Relaxed structures: LaRh2Pt3

In LaRh2Pt3, every Rh atom was replaced by Cu, Ag or Au. Each began in the structure of LaRh2Pt3, and the atoms and the lattice relaxed within its symmetry.

LaRh2Pt3 (Cmmm), relaxed in LDA (GPAW):
{"group": "Cmmm", "cell": {"a": 5.257, "b": 9.238, "c": 4.292}, "sites": [["La", "2a", 0, 0, 0], ["Pt", "2c", 0, 0.5, 0.5], ["Pt", "4i", 0, 0.3305, 0], ["Rh", "4f", 0.25, 0.25, 0.5]]}

LaRh2Pt3 (Cmmm), relaxed in BEEF-vdW (VASP):
{"group": "Cmmm", "cell": {"a": 5.383, "b": 9.476, "c": 4.419}, "sites": [["La", "2a", 0, 0, 0], ["Pt", "2c", 0, 0.5, 0.5], ["Pt", "4i", 0, 0.3303, 0], ["Rh", "4f", 0.25, 0.25, 0.5]]}

LaRh2Pt3 (Cmmm), relaxed in r2SCAN+SOC (our DFT code):
{"group": "Cmmm", "cell": {"a": 5.332, "b": 9.371, "c": 4.346}, "sites": [["La", "2a", 0, 0, 0], ["Pt", "2c", 0, 0.5, 0.5], ["Pt", "4i", 0, 0.33, 0], ["Rh", "4f", 0.25, 0.25, 0.5]]}

LaRh2Pt3 (Cmmm), relaxed in HSEsol (our DFT code):
{"group": "Cmmm", "cell": {"a": 5.266, "b": 9.245, "c": 4.311}, "sites": [["La", "2a", 0, 0, 0], ["Pt", "2c", 0, 0.5, 0.5], ["Pt", "4i", 0, 0.3301, 0], ["Rh", "4f", 0.25, 0.25, 0.5]]}

LaRh2Pt3 (Cmmm), relaxed in vdW-DF2 (SIESTA):
{"group": "Cmmm", "cell": {"a": 5.512, "b": 9.726, "c": 4.534}, "sites": [["La", "2a", 0, 0, 0], ["Pt", "2c", 0, 0.5, 0.5], ["Pt", "4i", 0, 0.33, 0], ["Rh", "4f", 0.25, 0.25, 0.5]]}

LaCu2Pt3 (Cmmm), relaxed in BEEF-vdW (VASP):
{"group": "Cmmm", "cell": {"a": 5.18, "b": 9.482, "c": 4.429}, "sites": [["Cu", "4f", 0.25, 0.25, 0.5], ["La", "2a", 0, 0, 0], ["Pt", "2c", 0, 0.5, 0.5], ["Pt", "4i", 0, 0.3261, 0]]}

LaCu2Pt3 (Cmmm), relaxed in r2SCAN+SOC (our DFT code):
{"group": "Cmmm", "cell": {"a": 5.127, "b": 9.392, "c": 4.318}, "sites": [["Cu", "4f", 0.25, 0.25, 0.5], ["La", "2a", 0, 0, 0], ["Pt", "2c", 0, 0.5, 0.5], ["Pt", "4i", 0, 0.3242, 0]]}

LaCu2Pt3 (Cmmm), relaxed in HSE06 (our DFT code):
{"group": "Cmmm", "cell": {"a": 5.139, "b": 9.324, "c": 4.383}, "sites": [["Cu", "4f", 0.25, 0.25, 0.5], ["La", "2a", 0, 0, 0], ["Pt", "2c", 0, 0.5, 0.5], ["Pt", "4i", 0, 0.3282, 0]]}

LaCu2Pt3 (Cmmm), relaxed in HSEsol (our DFT code):
{"group": "Cmmm", "cell": {"a": 5.087, "b": 9.25, "c": 4.332}, "sites": [["Cu", "4f", 0.25, 0.25, 0.5], ["La", "2a", 0, 0, 0], ["Pt", "2c", 0, 0.5, 0.5], ["Pt", "4i", 0, 0.3272, 0]]}

LaAg2Pt3 (Cmmm), relaxed in PBEsol (our DFT code):
{"group": "Cmmm", "cell": {"a": 5.379, "b": 9.407, "c": 4.516}, "sites": [["Ag", "4f", 0.25, 0.25, 0.5], ["La", "2a", 0, 0, 0], ["Pt", "2c", 0, 0.5, 0.5], ["Pt", "4i", 0, 0.3448, 0]]}

LaAg2Pt3 (Cmmm), relaxed in BEEF-vdW (VASP):
{"group": "Cmmm", "cell": {"a": 5.48, "b": 9.634, "c": 4.649}, "sites": [["Ag", "4f", 0.25, 0.25, 0.5], ["La", "2a", 0, 0, 0], ["Pt", "2c", 0, 0.5, 0.5], ["Pt", "4i", 0, 0.3457, 0]]}

LaAg2Pt3 (Cmmm), relaxed in r2SCAN+SOC (our DFT code):
{"group": "Cmmm", "cell": {"a": 5.425, "b": 9.502, "c": 4.551}, "sites": [["Ag", "4f", 0.25, 0.25, 0.5], ["La", "2a", 0, 0, 0], ["Pt", "2c", 0, 0.5, 0.5], ["Pt", "4i", 0, 0.3467, 0]]}

LaAg2Pt3 (Cmmm), relaxed in HSE06 (our DFT code):
{"group": "Cmmm", "cell": {"a": 5.414, "b": 9.506, "c": 4.576}, "sites": [["Ag", "4f", 0.25, 0.25, 0.5], ["La", "2a", 0, 0, 0], ["Pt", "2c", 0, 0.5, 0.5], ["Pt", "4i", 0, 0.3461, 0]]}

LaAg2Pt3 (Cmmm), relaxed in HSEsol (our DFT code):
{"group": "Cmmm", "cell": {"a": 5.361, "b": 9.406, "c": 4.527}, "sites": [["Ag", "4f", 0.25, 0.25, 0.5], ["La", "2a", 0, 0, 0], ["Pt", "2c", 0, 0.5, 0.5], ["Pt", "4i", 0, 0.3451, 0]]}

LaAu2Pt3 (Cmmm), relaxed in PBEsol (our DFT code):
{"group": "Cmmm", "cell": {"a": 5.455, "b": 9.39, "c": 4.484}, "sites": [["Au", "4f", 0.25, 0.25, 0.5], ["La", "2a", 0, 0, 0], ["Pt", "2c", 0, 0.5, 0.5], ["Pt", "4i", 0, 0.3427, 0]]}

LaAu2Pt3 (Cmmm), relaxed in LDA (GPAW):
{"group": "Cmmm", "cell": {"a": 5.449, "b": 9.32, "c": 4.454}, "sites": [["Au", "4f", 0.25, 0.25, 0.5], ["La", "2a", 0, 0, 0], ["Pt", "2c", 0, 0.5, 0.5], ["Pt", "4i", 0, 0.3438, 0]]}

LaAu2Pt3 (Cmmm), relaxed in BEEF-vdW (VASP):
{"group": "Cmmm", "cell": {"a": 5.557, "b": 9.575, "c": 4.622}, "sites": [["Au", "4f", 0.25, 0.25, 0.5], ["La", "2a", 0, 0, 0], ["Pt", "2c", 0, 0.5, 0.5], ["Pt", "4i", 0, 0.3441, 0]]}

LaAu2Pt3 (Cmmm), relaxed in r2SCAN+SOC (our DFT code):
{"group": "Cmmm", "cell": {"a": 5.498, "b": 9.449, "c": 4.511}, "sites": [["Au", "4f", 0.25, 0.25, 0.5], ["La", "2a", 0, 0, 0], ["Pt", "2c", 0, 0.5, 0.5], ["Pt", "4i", 0, 0.3435, 0]]}

LaAu2Pt3 (Cmmm), relaxed in HSE06 (our DFT code):
{"group": "Cmmm", "cell": {"a": 5.483, "b": 9.456, "c": 4.535}, "sites": [["Au", "4f", 0.25, 0.25, 0.5], ["La", "2a", 0, 0, 0], ["Pt", "2c", 0, 0.5, 0.5], ["Pt", "4i", 0, 0.3436, 0]]}

LaAu2Pt3 (Cmmm), relaxed in HSEsol (our DFT code):
{"group": "Cmmm", "cell": {"a": 5.436, "b": 9.379, "c": 4.485}, "sites": [["Au", "4f", 0.25, 0.25, 0.5], ["La", "2a", 0, 0, 0], ["Pt", "2c", 0, 0.5, 0.5], ["Pt", "4i", 0, 0.3428, 0]]}

LaAu2Pt3 (Cmmm), relaxed in vdW-DF2 (SIESTA):
{"group": "Cmmm", "cell": {"a": 5.715, "b": 9.81, "c": 4.785}, "sites": [["Au", "4f", 0.25, 0.25, 0.5], ["La", "2a", 0, 0, 0], ["Pt", "2c", 0, 0.5, 0.5], ["Pt", "4i", 0, 0.3446, 0]]}

LaAg2Pt3 (Cmmm), held on the lattice of LaRh2Pt3, relaxed in r2SCAN (our DFT code):
{"group": "Cmmm", "cell": {"a": 5.326, "b": 9.38, "c": 4.351}, "sites": [["Ag", "4f", 0.25, 0.25, 0.5], ["La", "2a", 0, 0, 0], ["Pt", "2c", 0, 0.5, 0.5], ["Pt", "4i", 0, 0.3411, 0]]}

LaAg2Pt3 (Cmmm), held on the lattice of LaRh2Pt3, relaxed in PBEsol (our DFT code):
{"group": "Cmmm", "cell": {"a": 5.288, "b": 9.299, "c": 4.325}, "sites": [["Ag", "4f", 0.25, 0.25, 0.5], ["La", "2a", 0, 0, 0], ["Pt", "2c", 0, 0.5, 0.5], ["Pt", "4i", 0, 0.3404, 0]]}

LaAg2Pt3 (Cmmm), held on the lattice of LaRh2Pt3, relaxed in BEEF-vdW (VASP):
{"group": "Cmmm", "cell": {"a": 5.383, "b": 9.475, "c": 4.419}, "sites": [["Ag", "4f", 0.25, 0.25, 0.5], ["La", "2a", 0, 0, 0], ["Pt", "2c", 0, 0.5, 0.5], ["Pt", "4i", 0, 0.3414, 0]]}

LaAg2Pt3 (Cmmm), held on the lattice of LaRh2Pt3, relaxed in r2SCAN+SOC (our DFT code):
{"group": "Cmmm", "cell": {"a": 5.332, "b": 9.371, "c": 4.346}, "sites": [["Ag", "4f", 0.25, 0.25, 0.5], ["La", "2a", 0, 0, 0], ["Pt", "2c", 0, 0.5, 0.5], ["Pt", "4i", 0, 0.3417, 0]]}

LaAg2Pt3 (Cmmm), held on the lattice of LaRh2Pt3, relaxed in HSE06 (our DFT code):
{"group": "Cmmm", "cell": {"a": 5.308, "b": 9.322, "c": 4.347}, "sites": [["Ag", "4f", 0.25, 0.25, 0.5], ["La", "2a", 0, 0, 0], ["Pt", "2c", 0, 0.5, 0.5], ["Pt", "4i", 0, 0.3409, 0]]}

LaAg2Pt3 (Cmmm), held on the lattice of LaRh2Pt3, relaxed in HSEsol (our DFT code):
{"group": "Cmmm", "cell": {"a": 5.266, "b": 9.247, "c": 4.31}, "sites": [["Ag", "4f", 0.25, 0.25, 0.5], ["La", "2a", 0, 0, 0], ["Pt", "2c", 0, 0.5, 0.5], ["Pt", "4i", 0, 0.3402, 0]]}
